Relaxed structures: Pm-3m RuAl(110) on Ama2 Sr2GeSe4(010)

6 cells of RuAl(110) on 1 of Sr2GeSe4(010), with [1-12] along [001]; the film is strained by +2.0% and −0.2% in the plane and −0.5% along its normal. The learned potential PET-MAD placed the film on the substrate, for up to three pairs of terminations. DFT then relaxed up to 6 Å on each side of the interface, with the rest of the substrate held and the rest of the film rigid, and the same atoms of each slab alone.

The interface (36 Al, 8 Ge, 36 Ru, 32 Se and 16 Sr atoms), relaxed in r2SCAN+rVV10:
128
Lattice="7.4389 0 0 0 10.2944 0 0 0 46.08" pbc="T T F"
Sr 0.286 0.104 7.02
Se 5.981 2.559 7.137
Se 1.189 7.544 7.095
Sr 3.903 7.481 8.536
Se 2.924 4.494 8.635
Se 2.708 0.74 8.682
Ge 4.27 2.562 8.731
Ge 0.185 7.567 9.253
Se 6.202 9.454 9.354
Se 6.27 5.707 9.504
Sr 0.462 3.074 9.668
Se 5.234 2.413 10.899
Se 1.916 7.646 10.901
Sr 3.89 5.057 11.709
Sr 3.647 10.262 11.668
Se 1.979 2.574 12.404
Se 5.119 7.721 12.466
Sr 0.406 7.721 13.683
Se 6.375 0.625 13.968
Se 6.375 4.522 13.968
Ge 0.275 2.574 14.051
Se 2.655 5.773 14.647
Ge 3.994 7.721 14.563
Se 2.655 9.669 14.647
Sr 4.126 2.574 14.931
Se 1.399 2.574 16.148
Se 5.699 7.721 16.211
Sr 0.002 0 16.947
Sr 0.002 5.147 16.947
Se 5.699 2.574 17.684
Se 1.399 7.721 17.746
Sr 4.126 7.721 18.963
Se 2.655 0.625 19.247
Se 2.655 4.522 19.247
Ge 3.994 2.574 19.331
Ge 0.275 7.721 19.843
Se 6.375 5.773 19.927
Se 6.375 9.669 19.927
Sr 0.406 2.574 20.211
Se 5.119 2.574 21.428
Se 1.979 7.721 21.49
Sr 4.066 10.089 22.05
Sr 4.01 5.245 22.435
Se 7.363 4.61 23.016
Se 1.805 1.5 23.082
Sr 0.281 9.179 23.67
Se 5.145 7.7 23.772
Ge 7.421 2.596 24.208
Se 5.703 0.991 24.333
Se 3.318 5.062 25.738
Sr 0.265 5.716 25.78
Sr 3.302 1.976 25.857
Ge 4.531 6.994 26.597
Se 0.2 2.64 26.709
Se 7.09 8.753 26.707
Se 2.955 9.169 26.659
Ru 6.202 7.143 28.397
Ru 3.646 5.426 28.484
Ru 1.258 8.889 28.522
Ru 3.568 0.308 28.647
Ru 6.113 2.112 28.622
Ru 1.16 3.777 28.68
Al 6.052 9.864 28.719
Al 1.18 1.187 28.822
Al 6.123 4.641 28.805
Al 1.247 6.316 28.845
Al 3.651 2.857 28.869
Al 3.692 8.001 28.883
Al 7.362 2.898 30.746
Al 4.913 6.321 30.722
Al 7.403 8.047 30.731
Ru 7.372 0.306 30.767
Al 4.887 1.183 30.764
Ru 4.903 3.768 30.822
Al 2.446 4.628 30.76
Ru 7.379 5.481 30.808
Ru 2.444 7.189 30.821
Ru 4.946 8.893 30.792
Al 2.429 9.77 30.779
Ru 2.403 2.048 30.852
Ru 3.677 0.313 32.868
Al 1.179 1.168 32.894
Ru 6.154 2.043 32.861
Al 3.675 2.893 32.902
Ru 1.185 3.757 32.864
Al 6.147 4.622 32.897
Ru 3.67 5.474 32.864
Al 1.187 6.329 32.893
Ru 6.146 7.197 32.851
Al 3.673 8.046 32.894
Ru 1.182 8.898 32.861
Al 6.156 9.771 32.89
Ru 7.389 0.325 34.98
Al 4.908 1.183 34.964
Ru 2.429 2.041 34.98
Al 7.388 2.899 34.964
Ru 4.909 3.756 34.98
Al 2.429 4.614 34.964
Ru 7.389 5.472 34.98
Al 4.908 6.33 34.964
Ru 2.429 7.188 34.98
Al 7.388 8.046 34.964
Ru 4.909 8.903 34.98
Al 2.429 9.761 34.964
Ru 3.67 0.325 37.035
Ru 6.15 2.04 37.035
Ru 1.19 3.756 37.035
Ru 3.67 5.472 37.035
Ru 6.15 7.188 37.035
Ru 1.19 8.903 37.035
Al 1.19 1.183 37.07
Al 3.669 2.898 37.07
Al 6.149 4.614 37.07
Al 1.19 6.33 37.07
Al 3.669 8.046 37.07
Al 6.149 9.761 37.07
Ru 7.391 0.326 39.124
Al 4.911 1.185 39.091
Ru 2.432 2.042 39.124
Al 7.39 2.901 39.091
Ru 4.912 3.757 39.124
Al 2.431 4.617 39.091
Ru 7.391 5.473 39.124
Al 4.911 6.332 39.091
Ru 2.432 7.189 39.124
Al 7.39 8.048 39.091
Ru 4.912 8.905 39.124
Al 2.431 9.764 39.091

The strained slab of Pm-3m RuAl(110) alone (36 Al and 36 Ru atoms), relaxed in r2SCAN+rVV10:
72
Lattice="7.4389 0 0 0 10.2944 0 0 0 24" pbc="T T F"
Ru 3.694 0.307 6.78
Al 1.214 1.164 6.816
Ru 6.173 2.023 6.78
Al 3.693 2.881 6.816
Ru 1.213 3.738 6.78
Al 6.172 4.597 6.816
Ru 3.693 5.454 6.78
Al 1.214 6.311 6.816
Ru 6.174 7.171 6.78
Al 3.693 8.028 6.815
Ru 1.213 8.885 6.78
Al 6.173 9.745 6.816
Al 4.934 1.164 8.849
Al 7.413 2.879 8.849
Al 2.454 4.595 8.849
Al 4.934 6.311 8.849
Al 7.413 8.027 8.85
Al 2.454 9.742 8.849
Ru 7.413 0.306 8.886
Ru 2.454 2.021 8.886
Ru 4.934 3.737 8.886
Ru 7.413 5.453 8.886
Ru 2.454 7.169 8.886
Ru 4.934 8.885 8.886
Ru 3.693 0.306 10.942
Ru 6.173 2.022 10.943
Ru 1.214 3.738 10.942
Ru 3.693 5.453 10.942
Ru 6.173 7.169 10.942
Ru 1.214 8.885 10.942
Al 1.213 1.164 10.961
Al 3.693 2.88 10.961
Al 6.173 4.596 10.961
Al 1.214 6.311 10.961
Al 3.693 8.027 10.961
Al 6.173 9.743 10.961
Al 4.933 1.164 13.034
Al 7.412 2.88 13.034
Al 2.453 4.595 13.034
Al 4.933 6.311 13.034
Al 7.412 8.027 13.034
Al 2.453 9.742 13.034
Ru 7.413 0.306 13.05
Ru 2.454 2.021 13.05
Ru 4.933 3.737 13.05
Ru 7.413 5.453 13.05
Ru 2.454 7.169 13.05
Ru 4.933 8.884 13.05
Ru 3.694 0.306 15.105
Al 1.214 1.164 15.14
Ru 6.174 2.021 15.105
Al 3.693 2.879 15.14
Ru 1.215 3.737 15.105
Al 6.173 4.595 15.14
Ru 3.694 5.453 15.105
Al 1.214 6.311 15.14
Ru 6.174 7.168 15.105
Al 3.693 8.026 15.14
Ru 1.215 8.884 15.105
Al 6.173 9.742 15.14
Ru 7.416 0.307 17.194
Al 4.935 1.166 17.161
Ru 2.456 2.023 17.194
Al 7.415 2.882 17.161
Ru 4.936 3.739 17.194
Al 2.455 4.598 17.161
Ru 7.416 5.454 17.194
Al 4.935 6.313 17.161
Ru 2.456 7.17 17.194
Al 7.415 8.029 17.161
Ru 4.936 8.886 17.194
Al 2.455 9.745 17.161
